Relaxed surfaces of Sr4SiP4 (P-43n)

Miller indices refer to the conventional cell with roughly a = 12.4 Å. A slab's termination, or an adsorbate's site, needn't be the most stable one. Unless it was free, the lattice is the bulk crystal's, which may come from another functional.

A (100) slab (32 P, 8 Si and 32 Sr atoms), relaxed in r2SCAN+rVV10 with the first 34 atoms held:
72
Lattice="12.4083 0 0 0 12.4083 0 0 0 26.5691" pbc="T T F"
P 10.991 1.863 10.854
P 7.516 4.892 10.875
P 4.892 7.516 10.875
P 1.417 10.545 10.854
P 1.291 4.341 10.98
P 11.117 8.067 10.98
Sr 10.601 5.031 11.216
Sr 1.807 7.378 11.216
Sr 1.653 1.173 11.37
P 4.787 1.291 11.426
Sr 4.393 4.393 11.374
Sr 8.015 8.015 11.374
P 7.621 11.117 11.426
Sr 10.755 11.235 11.37
Si 6.204 0 12.665
P 7.495 1.417 13.904
P 4.913 10.991 13.904
Sr 10.597 1.811 13.956
Sr 7.378 4.551 13.96
Sr 5.031 7.857 13.96
Sr 1.811 10.597 13.956
Sr 1.173 4.397 14.114
Sr 11.235 8.011 14.114
P 10.545 4.913 14.35
P 1.863 7.495 14.35
P 1.312 1.312 14.455
P 4.341 4.787 14.476
P 8.067 7.621 14.476
P 11.096 11.096 14.455
Sr 4.397 1.653 14.594
Sr 8.011 10.755 14.594
Si 0 0 15.767
Si 3.102 6.204 15.767
Si 9.306 6.204 15.767
Sr 10.722 1.189 7.803
P 7.727 1.356 7.764
Sr 7.96 4.342 7.776
Sr 4.448 8.067 7.776
P 4.681 11.053 7.764
Sr 1.687 11.219 7.803
Sr 1.795 4.977 7.978
Sr 10.613 7.431 7.978
P 11.114 4.364 8.167
P 4.874 4.907 8.233
P 7.534 7.501 8.233
P 1.294 8.044 8.167
Sr 4.715 1.644 8.263
P 1.407 1.863 8.275
P 11.001 10.545 8.275
Sr 7.693 10.765 8.263
Si 12.4 3.095 9.56
Si 6.204 6.204 9.552
Si 0.008 9.313 9.56
Sr 7.875 1.815 10.732
Sr 4.533 10.593 10.732
Sr 8.036 1.695 16.891
Sr 4.372 10.713 16.891
P 11.112 1.33 17.099
P 8.047 4.818 17.077
P 4.361 7.59 17.077
P 1.296 11.079 17.099
P 1.86 4.885 17.172
P 10.548 7.523 17.172
Sr 11.213 4.446 17.364
Sr 1.195 7.962 17.364
Sr 5.014 4.543 17.526
Sr 7.395 7.865 17.526
Sr 1.826 1.741 17.558
Sr 10.582 10.667 17.558
P 4.965 1.366 17.726
P 7.443 11.043 17.726
Si 6.204 0 19.004

A (110) slab (64 P, 16 Si and 64 Sr atoms), relaxed in r2SCAN+rVV10 with the first 82 atoms held:
144
Lattice="12.4083 0 0 0 17.548 0 0 0 32.948" pbc="T T F"
Si 6.204 0 12.087
P 7.516 1.856 12.087
Sr 4.393 2.561 12.087
Sr 10.597 6.213 12.087
P 1.312 6.918 12.087
Si 0 8.774 12.087
P 1.312 10.63 12.087
Sr 10.597 11.335 12.087
Sr 4.393 14.987 12.087
P 7.516 15.692 12.087
P 1.291 2.319 12.402
P 7.495 6.455 12.402
Sr 4.397 10.773 12.426
Sr 10.601 15.549 12.426
P 4.892 0 13.943
P 11.096 8.774 13.943
Sr 1.173 13.052 14.027
Sr 7.378 13.27 14.027
Sr 8.011 9.113 14.086
Sr 1.807 17.209 14.086
P 10.991 3.983 14.244
P 4.787 4.791 14.244
Si 0 2.193 14.28
Si 6.204 6.58 14.28
P 11.117 0.315 14.406
Sr 7.857 3.939 14.367
Sr 1.653 4.835 14.367
P 4.913 8.459 14.406
Sr 8.015 0 14.648
Sr 1.811 8.774 14.648
P 4.341 13.072 14.559
P 10.545 13.25 14.559
Sr 4.551 2.28 16.026
Sr 10.755 6.494 16.026
P 1.417 2.157 16.07
P 7.621 6.617 16.07
Sr 11.235 10.714 16.365
P 8.067 11.246 16.385
P 1.863 15.076 16.385
Sr 5.031 15.608 16.365
Si 3.102 13.161 16.474
Si 9.306 13.161 16.474
Sr 5.031 10.714 16.583
P 1.863 11.246 16.563
P 8.067 15.076 16.563
Sr 11.235 15.608 16.583
P 7.621 2.157 16.878
Sr 10.755 2.28 16.922
Sr 4.551 6.494 16.922
P 1.417 6.617 16.878
Sr 1.811 0 18.3
Sr 8.015 8.774 18.3
P 10.545 13.072 18.389
P 4.341 13.25 18.389
P 4.913 0.315 18.542
P 11.117 8.459 18.542
Sr 1.653 3.939 18.581
Sr 7.857 4.835 18.581
Si 6.204 2.193 18.667
P 4.787 3.983 18.704
P 10.991 4.791 18.704
Si 0 6.58 18.667
Sr 1.807 9.113 18.862
Sr 7.378 13.052 18.921
Sr 1.173 13.27 18.921
Sr 8.011 17.209 18.862
P 11.096 0 19.005
P 4.892 8.774 19.005
P 7.495 2.319 20.546
P 1.291 6.455 20.546
Sr 10.601 10.773 20.522
Sr 4.397 15.549 20.522
Si 0 0 20.861
P 1.312 1.856 20.861
Sr 10.597 2.561 20.861
Sr 4.393 6.213 20.861
P 7.516 6.918 20.861
Si 6.204 8.774 20.861
P 7.516 10.63 20.861
Sr 4.393 11.335 20.861
Sr 10.597 14.987 20.861
P 1.312 15.692 20.861
P 7.734 4.543 7.305
Sr 5.51 2.456 7.906
Sr 9.98 6.308 7.957
P 7.388 11.031 7.99
P 1.316 15.263 8.091
Sr 10.258 11.218 8.225
Sr 4.137 15.259 8.172
Si 9.034 3.097 8.287
P 2.847 3.016 8.611
Si 5.573 10.982 9.166
Sr 8.236 0.023 9.671
P 4.189 4.42 9.723
Sr 1.821 8.729 9.681
Si 12.247 15.36 9.732
P 10.386 4.204 9.777
P 4.73 9.076 9.764
P 4.604 12.843 9.824
Sr 1.741 0.345 9.925
P 10.872 13.489 9.925
P 11.131 17.247 9.892
P 11.088 8.74 9.989
Sr 1.53 12.867 9.957
Sr 7.677 13.337 10.089
P 5.053 17.527 10.053
Sr 1.049 4.422 10.263
Sr 7.71 8.855 10.25
Sr 7.208 4.388 10.403
Sr 4.385 6.717 11.718
Sr 10.638 1.939 11.776
P 1.257 15.209 11.774
P 7.584 11.133 12.008
P 1.38 11.133 20.94
Sr 4.434 1.939 21.172
Sr 10.589 6.717 21.23
P 7.461 15.209 21.174
Sr 1.004 4.388 22.545
Sr 7.254 4.422 22.685
Sr 1.506 8.855 22.698
Sr 1.473 13.337 22.858
P 11.257 17.527 22.895
Sr 7.945 0.345 23.023
P 4.884 8.74 22.959
Sr 7.734 12.867 22.991
P 4.668 13.489 23.023
P 10.808 12.843 23.124
P 4.927 17.247 23.056
P 4.182 4.204 23.17
P 10.393 4.42 23.225
P 10.934 9.076 23.184
Si 6.042 15.36 23.216
Sr 2.031 0.023 23.277
Sr 8.025 8.729 23.267
Si 11.777 10.982 23.782
P 9.051 3.016 24.337
Si 2.83 3.097 24.661
Sr 4.054 11.218 24.723
Sr 10.342 15.259 24.776
P 7.52 15.263 24.857
Sr 11.714 2.456 25.042
Sr 3.776 6.308 24.991
P 1.183 11.031 24.958
P 1.53 4.543 25.643

A (100) slab (32 P, 8 Si and 32 Sr atoms), relaxed in r2SCAN+rVV10 with the first 20 atoms held:
72
Lattice="12.4083 0 0 0 12.4083 0 0 0 27.8083" pbc="T T F"
Si 6.204 0 12.665
P 7.495 1.417 13.904
P 4.913 10.991 13.904
Sr 10.597 1.811 13.956
Sr 7.378 4.551 13.96
Sr 5.031 7.857 13.96
Sr 1.811 10.597 13.956
Sr 1.173 4.397 14.114
Sr 11.235 8.011 14.114
P 10.545 4.913 14.35
P 1.863 7.495 14.35
P 1.312 1.312 14.455
P 4.341 4.787 14.476
P 8.067 7.621 14.476
P 11.096 11.096 14.455
Sr 4.397 1.653 14.594
Sr 8.011 10.755 14.594
Si 0 0 15.767
Si 3.102 6.204 15.767
Si 9.306 6.204 15.767
Sr 8.035 4.546 7.841
Sr 4.457 8.116 7.763
P 4.801 11.114 7.761
Sr 1.78 11.16 7.815
Sr 10.966 1.123 7.857
Sr 1.809 5.004 7.988
Sr 10.677 7.432 7.973
P 11.095 4.325 8.139
P 4.932 4.818 8.207
P 7.555 7.486 8.229
P 1.309 8.042 8.177
P 10.999 10.556 8.239
P 1.412 1.847 8.295
Sr 7.696 10.534 8.322
Sr 4.473 1.632 8.361
Si 6.182 6.193 9.543
Si 12.403 3.119 9.582
Si 0.013 9.326 9.565
Sr 4.529 10.608 10.73
P 10.974 1.853 10.841
P 4.895 7.507 10.843
Sr 7.878 1.86 10.895
P 7.527 4.882 10.852
P 1.398 10.563 10.874
P 1.287 4.356 10.977
P 11.11 8.068 10.968
Sr 10.612 5.051 11.245
Sr 1.802 7.397 11.237
Sr 1.654 1.176 11.398
P 4.815 1.31 11.389
Sr 4.399 4.377 11.374
Sr 8.011 8.019 11.381
P 7.62 11.16 11.354
Sr 10.738 11.21 11.377
Sr 8.174 1.843 16.943
Sr 4.37 10.73 16.946
P 8.045 4.86 17.05
P 11.155 1.361 17.07
P 10.55 7.541 17.146
P 4.352 7.579 17.054
P 1.255 11.056 17.091
P 1.855 4.877 17.151
Sr 11.224 4.479 17.415
Sr 1.185 7.973 17.368
Sr 7.368 7.859 17.533
P 4.837 1.298 17.583
Sr 1.821 1.719 17.576
Sr 5.03 4.485 17.584
Sr 10.521 10.749 17.639
P 7.359 10.922 17.626
Si 6.442 0.235 18.71
P 7.612 1.391 19.991

A (210) slab (64 P, 16 Si and 64 Sr atoms), relaxed in r2SCAN+rVV10 with the first 53 atoms held:
144
Lattice="12.4083 0 0 0 27.7458 0 0 0 26.2568" pbc="T T F"
Sr 7.857 0.242 11.108
P 1.312 7.31 11.061
Sr 5.031 21.777 11.145
P 8.067 21.211 11.165
P 4.787 1.089 11.261
Sr 10.597 7.979 11.285
Sr 1.653 1.091 11.392
Sr 4.397 7.338 11.428
Sr 11.235 21.709 11.351
P 4.892 14.46 11.489
Sr 1.807 14.827 11.46
Si 6.204 2.775 11.862
P 11.096 4.962 12.235
P 1.291 11.772 12.217
P 1.417 25.758 12.16
Sr 4.551 25.888 12.158
P 10.545 18.732 12.263
P 4.341 18.901 12.32
Sr 4.393 11.443 12.439
Sr 8.011 5.239 12.478
P 4.913 4.517 12.575
P 7.516 12.113 12.662
Sr 7.378 18.545 12.761
Sr 1.173 18.752 12.83
Sr 1.811 4.739 12.905
Sr 10.601 11.87 12.939
P 7.621 25.502 12.927
Sr 10.755 25.605 13.008
Si 6.204 13.873 13.249
Sr 10.755 2.141 13.491
P 7.621 2.244 13.571
Sr 10.601 15.876 13.559
Sr 1.811 23.007 13.594
Sr 1.173 8.994 13.668
Sr 7.378 9.201 13.737
P 7.516 15.633 13.836
P 4.913 23.229 13.923
Sr 8.011 22.507 14.02
Sr 4.393 16.303 14.059
P 4.341 8.845 14.179
P 10.545 9.014 14.235
Sr 4.551 1.858 14.34
P 1.417 1.988 14.338
P 1.291 15.973 14.282
P 11.096 22.783 14.263
Si 6.204 24.971 14.636
Sr 1.807 12.919 15.038
P 4.892 13.286 15.01
Sr 11.235 6.037 15.147
Sr 4.397 20.408 15.07
Sr 1.653 26.655 15.107
Sr 10.597 19.767 15.214
P 4.787 26.657 15.237
Si 6.437 24.573 7.822
Sr 10.488 13.035 8.082
Sr 10.601 26.636 8.103
Sr 1.726 6.258 8.185
P 4.962 6.512 8.222
P 7.514 13.258 8.2
P 7.535 26.471 8.223
Sr 1.126 19.97 8.322
Sr 7.346 20.227 8.296
Sr 8.012 5.827 8.558
Sr 4.525 27.21 8.634
P 11.112 6.035 8.693
P 1.302 13.025 8.725
Sr 4.624 12.964 8.719
P 4.311 19.974 8.682
P 10.544 20.053 8.709
P 1.317 26.953 8.692
Si 5.848 8.269 9.128
Sr 1.913 24.014 9.509
P 4.934 24.41 9.489
Sr 4.443 3.798 9.637
P 4.681 10.022 9.594
Sr 1.521 10.099 9.606
Sr 10.712 3.103 9.712
Sr 11.233 17.116 9.683
Sr 5.015 17.129 9.794
P 8.017 17.689 9.83
P 1.388 3.812 9.901
Sr 7.831 10.904 9.881
P 7.502 3.267 10.04
P 10.962 10.754 10.005
P 1.84 17.619 10.003
P 11.203 24.49 10.017
Sr 8.195 24.105 10.275
Si 0.07 26.329 10.447
Si 12.387 5.532 10.479
Si 12.39 12.519 10.452
Si 3.119 19.441 10.489
Si 9.331 19.399 10.465
P 7.464 7.876 10.653
Sr 7.986 14.696 10.738
P 10.978 0.292 10.944
P 11.101 14.332 10.953
P 1.845 21.304 11.022
P 8.038 6.563 15.3
Sr 7.772 27.531 15.439
Sr 5.053 5.896 15.458
P 1.888 6.377 15.526
P 11.105 13.412 15.548
P 1.329 20.426 15.516
P 10.927 27.471 15.54
Sr 7.99 13.069 15.753
P 7.464 19.876 15.843
Si 3.133 8.279 16.01
Si 9.325 8.352 16.013
Si 12.393 15.226 16.046
Si 12.389 22.215 16.03
Si 0.031 1.426 16.07
Sr 8.15 3.731 16.241
P 11.21 3.296 16.477
P 1.836 10.093 16.501
P 10.965 16.99 16.497
P 7.512 24.483 16.453
P 8.03 10.097 16.641
Sr 7.834 16.848 16.619
P 1.392 23.943 16.597
Sr 4.998 10.632 16.677
Sr 11.237 10.628 16.816
Sr 10.73 24.659 16.789
Sr 1.526 17.638 16.906
P 4.688 17.728 16.909
Sr 4.445 23.935 16.85
Sr 2.049 3.606 17.004
P 5.317 3.053 17.132
Si 5.851 19.483 17.374
P 10.519 7.687 17.785
P 4.325 7.773 17.834
P 1.305 14.711 17.775
Sr 4.628 14.784 17.779
P 11.107 21.734 17.818
P 1.188 0.769 17.853
P 7.009 1.605 17.886
Sr 8.02 21.921 17.939
Sr 4.307 0.433 17.952
Sr 10.261 1.186 18.214
Sr 1.119 7.736 18.169
Sr 7.35 7.672 18.187
P 7.517 14.493 18.303
P 4.969 21.239 18.286
Sr 1.722 21.506 18.342
Sr 10.493 14.709 18.415

A (111) slab (64 P, 16 Si and 64 Sr atoms), relaxed in r2SCAN+rVV10 with the first 56 atoms held:
144
Lattice="17.548 0 0 8.774 15.197 0 0 0 29.5891" pbc="T T F"
Si 0 0 12.189
P 6.455 1.236 12.677
P 13.25 4.972 12.677
P 6.617 8.989 12.677
P 1.856 1.071 12.946
P 15.692 1.071 12.946
P 8.774 13.054 12.946
P 17.863 5.35 13.132
P 13.25 12.249 13.132
P 21.531 12.795 13.132
P 11.093 0.872 13.192
P 3.983 5.154 13.192
P 11.246 9.171 13.192
P 19.705 8.522 13.337
P 15.076 9.068 13.337
P 17.863 12.804 13.337
P 8.774 5.066 13.498
Si 19.741 6.332 13.98
Si 13.161 10.131 13.98
Si 19.741 13.931 13.98
Sr 15.549 3.786 14.451
Sr 24.042 11.573 14.451
Sr 13.052 15.035 14.451
Sr 6.213 3.587 14.725
Sr 11.335 3.587 14.725
Sr 8.774 8.023 14.725
Sr 8.435 0.321 14.864
Sr 13.052 7.144 14.864
Sr 4.835 7.732 14.864
Sr 13.609 0.034 15.005
Sr 1.999 3.395 15.005
Sr 10.714 11.769 15.005
Sr 17.209 7.695 15.182
Sr 19.828 11.056 15.182
Sr 15.608 11.643 15.182
Sr 0 0 15.326
Si 8.774 5.066 15.771
P 19.867 6.302 16.259
P 13.072 10.037 16.259
P 19.705 14.055 16.259
P 8.774 2.923 16.528
P 6.918 6.137 16.528
P 10.63 6.137 16.528
P 4.298 2.117 16.714
P 13.565 2.663 16.714
P 8.459 10.416 16.714
P 15.229 5.938 16.774
P 22.339 10.219 16.774
P 15.076 14.237 16.774
P 17.233 2.672 16.919
P 24.165 13.588 16.919
P 11.246 14.134 16.919
P 17.548 10.131 17.08
Si 4.387 0 17.562
Si 15.354 3.799 17.562
Si 6.58 11.398 17.562
Sr 17.087 5.5 8.049
Sr 21.789 12.048 8.049
Sr 13.768 12.846 8.049
Sr 2.204 1.245 8.223
Sr 15.368 1.286 8.223
Sr 10.834 1.365 8.206
Sr 4.539 5.132 8.206
Sr 10.949 8.7 8.206
Sr 8.75 12.666 8.223
Sr 8.774 5.066 8.614
P 19.51 4.036 9.046
Si 17.548 10.131 9.007
P 11.288 11.48 9.046
P 21.846 14.878 9.046
P 17.458 8.009 9.425
P 19.431 11.114 9.425
P 15.755 11.271 9.425
P 4.692 0.198 9.564
P 8.444 0.374 9.559
P 15.03 3.964 9.564
P 13.003 7.126 9.559
P 4.875 7.698 9.559
P 6.6 11.034 9.564
P 6.513 3.583 9.753
P 11.188 3.849 9.753
P 8.62 7.765 9.753
P 0 0 9.869
Si 6.563 1.345 10.225
Si 13.102 5.011 10.225
Si 6.657 8.841 10.225
Sr 19.809 6.643 10.86
Sr 13.397 9.917 10.86
Sr 19.438 13.834 10.86
Sr 17.536 3.007 11.216
Sr 11.384 13.703 11.216
Sr 23.724 13.684 11.216
Sr 13.238 2.057 11.38
Sr 3.936 2.704 11.38
Sr 9.148 10.436 11.38
Sr 15.496 6.689 11.459
Sr 21.556 10.075 11.459
Sr 15.593 13.63 11.459
Sr 9.046 2.576 11.71
Sr 6.482 6.075 11.71
Sr 10.794 6.546 11.71
Sr 17.548 10.131 11.984
Sr 11.018 1.455 17.818
Sr 4.525 4.927 17.818
Sr 10.779 8.815 17.818
Sr 19.957 8.682 18.228
Sr 15.088 8.77 18.228
Sr 17.599 12.942 18.228
Sr 17.917 5.431 18.529
Sr 13.293 12.162 18.529
Sr 21.434 12.801 18.529
Sr 6.824 1.686 18.689
Sr 12.676 5.067 18.689
Sr 6.822 8.445 18.689
Sr 15.205 0.976 18.812
Sr 2.016 1.541 18.812
Sr 9.1 12.68 18.812
Sr 8.774 5.066 19.234
Si 17.548 10.131 19.605
P 15.396 3.997 19.848
P 23.936 11.335 19.848
P 13.311 15.062 19.848
P 9.194 0.155 20.091
P 4.311 7.157 20.091
P 12.817 7.885 20.091
P 17.484 7.96 20.073
P 19.46 11.162 20.073
P 15.699 11.272 20.073
P 10.992 3.218 20.432
P 6.065 4.068 20.432
P 9.265 7.91 20.432
P 19.84 4.059 20.598
P 11.143 11.183 20.598
P 21.661 15.152 20.598
P 0 0 20.762
Si 11.048 1.107 20.759
Si 4.209 5.075 20.759
Si 11.065 9.014 20.759
Sr 15.194 6.722 21.31
Sr 21.678 9.797 21.31
Sr 15.772 13.875 21.31
Sr 17.427 2.796 21.618
Sr 23.961 13.694 21.618
Sr 11.256 13.903 21.618
